Relaxed structures from a DFT study of N on Al's site in AlN (P63mc)

They can include metastable forms, forms that only their symmetry keeps from distorting, and reference structures, such as a clean host or a free molecule. Many lattices were held, and may come from another functional. Learned potentials proposed many of the starting structures, and made any amorphous part.

A supercell with the defect (35 Al and 37 N atoms), relaxed in r2SCAN:
72
Lattice="-7.7678 -2.6908 -4.9789 7.7678 2.6908 -4.9789 4.6607 -8.0725 4.9789" pbc="T T T"
N 1.566 -0.892 -8.099
N -1.521 -0.864 -8.034
Al 0.029 -1.78 -7.445
N 1.524 -4.55 -5.558
N -1.557 -4.493 -5.588
N 4.639 -4.493 -5.572
N 2.937 -1.9 -5.604
N -3.124 -1.787 -5.586
N -0.053 -1.794 -5.555
N 4.737 0.712 -5.478
Al 1.552 -6.321 -4.96
Al 4.652 -6.285 -4.977
Al -3.109 -3.589 -4.997
Al 0.002 -3.591 -4.982
Al 3.07 -3.591 -5.005
Al -1.574 -0.891 -4.965
Al 1.547 -0.927 -5.01
Al 6.282 1.749 -4.936
N 5.451 -0.441 -4.67
N 4.809 -0.813 -3.322
N -4.654 -6.28 -3.123
N 1.55 -6.282 -3.058
N 4.67 -6.272 -3.075
N -3.137 -3.606 -3.111
N -0.025 -3.59 -3.069
N 3.109 -3.606 -3.095
N 6.216 -3.58 -3.06
N -1.574 -0.916 -3.056
N 1.551 -0.874 -3.107
N 7.813 -0.884 -3.057
N 7.795 -6.295 -3.048
N -1.557 -6.247 -3.048
Al 3.133 -1.78 -2.688
Al -3.121 -7.169 -2.493
Al -0.01 -7.158 -2.47
Al 3.115 -7.155 -2.47
Al 6.218 -7.189 -2.494
Al 1.541 -4.477 -2.49
Al 4.657 -4.485 -2.482
Al 7.777 -4.5 -2.47
Al -1.609 -4.439 -2.477
Al -3.1 -1.868 -2.472
Al 0.016 -1.786 -2.503
Al 6.285 -1.792 -2.492
Al 9.35 -1.795 -2.476
Al 4.695 0.957 -2.492
Al -4.679 -4.501 -2.429
N 3.157 -1.768 -0.725
N -1.547 -9.843 -0.588
N 3.085 -7.164 -0.57
N 6.196 -7.191 -0.595
N -0.05 -7.116 -0.565
N 7.78 -4.564 -0.565
N 1.526 -4.459 -0.59
N 4.666 -4.49 -0.587
N 10.872 -4.528 -0.576
N 0.057 -1.765 -0.616
N -1.67 -4.325 -0.501
Al -0.009 -8.943 0.011
Al 7.757 -6.376 0.036
Al 4.654 -6.283 0.008
Al -1.642 -6.236 0.036
Al 1.535 -6.248 0.016
Al 3.111 -3.561 -0.042
Al 6.222 -3.603 0.008
Al 0.003 -3.512 0.04
Al 1.607 -0.882 -0.041
N 1.551 -6.283 1.913
N 4.658 -6.281 1.909
N 7.775 -6.277 1.919
Al 3.101 -7.189 2.502
Al 6.211 -7.173 2.496

A supercell with the defect (35 Al and 37 N atoms), relaxed in HSE06:
72
Lattice="-7.7678 -2.6908 -4.9789 7.7678 2.6908 -4.9789 4.6607 -8.0725 4.9789" pbc="T T T"
N 1.566 -0.891 -8.101
N -1.519 -0.864 -8.035
Al 0.03 -1.78 -7.446
N 1.521 -4.553 -5.558
N -1.559 -4.493 -5.59
N 4.638 -4.491 -5.572
N 2.93 -1.904 -5.605
N -3.124 -1.788 -5.588
N -0.057 -1.795 -5.554
N 4.752 0.685 -5.463
Al 1.552 -6.323 -4.959
Al 4.653 -6.283 -4.977
Al -3.11 -3.589 -4.997
Al 0 -3.592 -4.982
Al 3.067 -3.593 -5.007
Al -1.576 -0.892 -4.963
Al 1.543 -0.929 -5.012
Al 6.284 1.75 -4.936
N 5.431 -0.453 -4.681
N 4.818 -0.807 -3.348
N -4.654 -6.28 -3.124
N 1.551 -6.282 -3.057
N 4.671 -6.271 -3.075
N -3.139 -3.607 -3.111
N -0.026 -3.59 -3.067
N 3.11 -3.605 -3.096
N 6.217 -3.578 -3.059
N -1.575 -0.918 -3.053
N 1.551 -0.874 -3.108
N 7.814 -0.883 -3.058
N 7.799 -6.296 -3.044
N -1.556 -6.244 -3.044
Al 3.136 -1.778 -2.697
Al -3.121 -7.168 -2.494
Al -0.01 -7.157 -2.468
Al 3.116 -7.155 -2.47
Al 6.219 -7.189 -2.494
Al 1.542 -4.476 -2.49
Al 4.658 -4.484 -2.482
Al 7.778 -4.5 -2.469
Al -1.612 -4.436 -2.471
Al -3.098 -1.872 -2.465
Al 0.017 -1.786 -2.503
Al 6.283 -1.788 -2.496
Al 9.349 -1.794 -2.476
Al 4.699 0.954 -2.496
Al -4.681 -4.503 -2.429
N 3.159 -1.767 -0.73
N -1.546 -9.842 -0.587
N 3.085 -7.164 -0.568
N 6.198 -7.192 -0.595
N -0.053 -7.111 -0.562
N 7.782 -4.57 -0.563
N 1.526 -4.458 -0.591
N 4.667 -4.489 -0.586
N 10.872 -4.527 -0.576
N 0.058 -1.764 -0.616
N -1.687 -4.299 -0.485
Al -0.008 -8.942 0.012
Al 7.763 -6.384 0.038
Al 4.655 -6.283 0.008
Al -1.645 -6.228 0.037
Al 1.535 -6.246 0.017
Al 3.112 -3.559 -0.044
Al 6.223 -3.603 0.009
Al 0.003 -3.51 0.04
Al 1.61 -0.882 -0.043
N 1.551 -6.283 1.914
N 4.659 -6.281 1.91
N 7.777 -6.278 1.92
Al 3.101 -7.189 2.502
Al 6.212 -7.173 2.497

A supercell with the defect (35 Al and 37 N atoms), relaxed in PBEsol:
72
Lattice="-7.7678 -2.6908 -4.9789 7.7678 2.6908 -4.9789 4.6607 -8.0725 4.9789" pbc="T T T"
N 1.57 -0.894 -8.099
N -1.519 -0.865 -8.034
Al 0.03 -1.78 -7.447
N 1.523 -4.55 -5.558
N -1.558 -4.494 -5.588
N 4.637 -4.495 -5.573
N 2.956 -1.89 -5.588
N -3.125 -1.788 -5.586
N -0.053 -1.795 -5.553
N 4.741 0.683 -5.467
Al 1.552 -6.324 -4.959
Al 4.651 -6.286 -4.977
Al -3.11 -3.589 -4.996
Al 0.001 -3.592 -4.981
Al 3.07 -3.594 -5.004
Al -1.576 -0.892 -4.963
Al 1.545 -0.925 -5.011
Al 6.281 1.747 -4.938
N 5.441 -0.448 -4.676
N 4.816 -0.809 -3.351
N -4.654 -6.275 -3.124
N 1.551 -6.282 -3.057
N 4.67 -6.272 -3.075
N -3.14 -3.608 -3.112
N -0.027 -3.591 -3.067
N 3.109 -3.608 -3.095
N 6.215 -3.579 -3.06
N -1.576 -0.918 -3.052
N 1.549 -0.872 -3.108
N 7.812 -0.884 -3.057
N 7.798 -6.295 -3.044
N -1.556 -6.244 -3.045
Al 3.141 -1.775 -2.708
Al -3.122 -7.168 -2.495
Al -0.01 -7.159 -2.469
Al 3.116 -7.155 -2.47
Al 6.218 -7.19 -2.496
Al 1.541 -4.477 -2.49
Al 4.658 -4.485 -2.482
Al 7.776 -4.498 -2.47
Al -1.611 -4.438 -2.469
Al -3.1 -1.871 -2.463
Al 0.017 -1.786 -2.504
Al 6.281 -1.789 -2.493
Al 9.35 -1.793 -2.477
Al 4.697 0.952 -2.493
Al -4.676 -4.5 -2.423
N 3.161 -1.766 -0.739
N -1.546 -9.842 -0.586
N 3.083 -7.164 -0.568
N 6.194 -7.191 -0.597
N -0.055 -7.111 -0.562
N 7.781 -4.571 -0.562
N 1.525 -4.458 -0.59
N 4.666 -4.489 -0.585
N 10.871 -4.53 -0.576
N 0.059 -1.765 -0.617
N -1.693 -4.307 -0.491
Al -0.009 -8.94 0.013
Al 7.763 -6.386 0.034
Al 4.653 -6.283 0.008
Al -1.647 -6.226 0.033
Al 1.534 -6.246 0.016
Al 3.111 -3.555 -0.047
Al 6.224 -3.604 0.01
Al 0.001 -3.512 0.039
Al 1.613 -0.884 -0.045
N 1.551 -6.282 1.914
N 4.657 -6.28 1.91
N 7.776 -6.278 1.92
Al 3.1 -7.189 2.501
Al 6.211 -7.172 2.497

A supercell with the defect (35 Al and 37 N atoms), relaxed in RPBE:
72
Lattice="-7.7678 -2.6908 -4.9789 7.7678 2.6908 -4.9789 4.6607 -8.0725 4.9789" pbc="T T T"
N 1.57 -0.894 -8.099
N -1.521 -0.865 -8.034
Al 0.03 -1.78 -7.447
N -1.557 -4.494 -5.586
N 1.524 -4.549 -5.557
N 4.637 -4.495 -5.573
N 2.965 -1.885 -5.585
N -3.125 -1.788 -5.584
N -0.052 -1.794 -5.554
N 4.731 0.699 -5.477
Al 1.552 -6.323 -4.959
Al 4.651 -6.286 -4.978
Al -3.11 -3.59 -4.996
Al 0.003 -3.592 -4.982
Al 3.071 -3.591 -5.005
Al -1.575 -0.891 -4.964
Al 1.548 -0.926 -5.012
Al 6.279 1.748 -4.939
N 5.448 -0.444 -4.671
N 4.805 -0.815 -3.331
N -4.654 -6.275 -3.123
N 1.55 -6.282 -3.057
N 4.67 -6.272 -3.075
N -3.14 -3.608 -3.112
N -0.026 -3.591 -3.068
N 3.109 -3.608 -3.094
N 6.215 -3.58 -3.059
N -1.576 -0.917 -3.054
N 1.549 -0.872 -3.107
N 7.812 -0.885 -3.056
N 7.796 -6.294 -3.046
N -1.556 -6.246 -3.046
Al 3.138 -1.777 -2.704
Al -3.121 -7.168 -2.495
Al -0.01 -7.159 -2.469
Al 3.115 -7.155 -2.47
Al 6.218 -7.19 -2.496
Al 1.542 -4.477 -2.491
Al 4.657 -4.485 -2.482
Al 7.776 -4.498 -2.47
Al -1.61 -4.44 -2.474
Al -3.101 -1.868 -2.469
Al 0.016 -1.786 -2.505
Al 6.281 -1.791 -2.491
Al 9.351 -1.793 -2.477
Al 4.695 0.953 -2.491
Al -4.675 -4.5 -2.421
N 3.16 -1.767 -0.737
N -1.546 -9.843 -0.586
N 3.083 -7.164 -0.568
N 6.194 -7.191 -0.597
N -0.053 -7.113 -0.562
N 7.78 -4.568 -0.563
N 1.526 -4.458 -0.59
N 4.666 -4.489 -0.584
N 10.87 -4.529 -0.576
N 0.058 -1.765 -0.617
N -1.684 -4.325 -0.5
Al -0.009 -8.94 0.013
Al 7.76 -6.381 0.034
Al 4.653 -6.283 0.008
Al -1.645 -6.232 0.033
Al 1.535 -6.246 0.016
Al 3.111 -3.555 -0.046
Al 6.223 -3.604 0.009
Al 0.001 -3.515 0.038
Al 1.613 -0.884 -0.044
N 1.551 -6.282 1.914
N 4.657 -6.28 1.91
N 7.775 -6.278 1.92
Al 3.1 -7.189 2.501
Al 6.211 -7.172 2.497
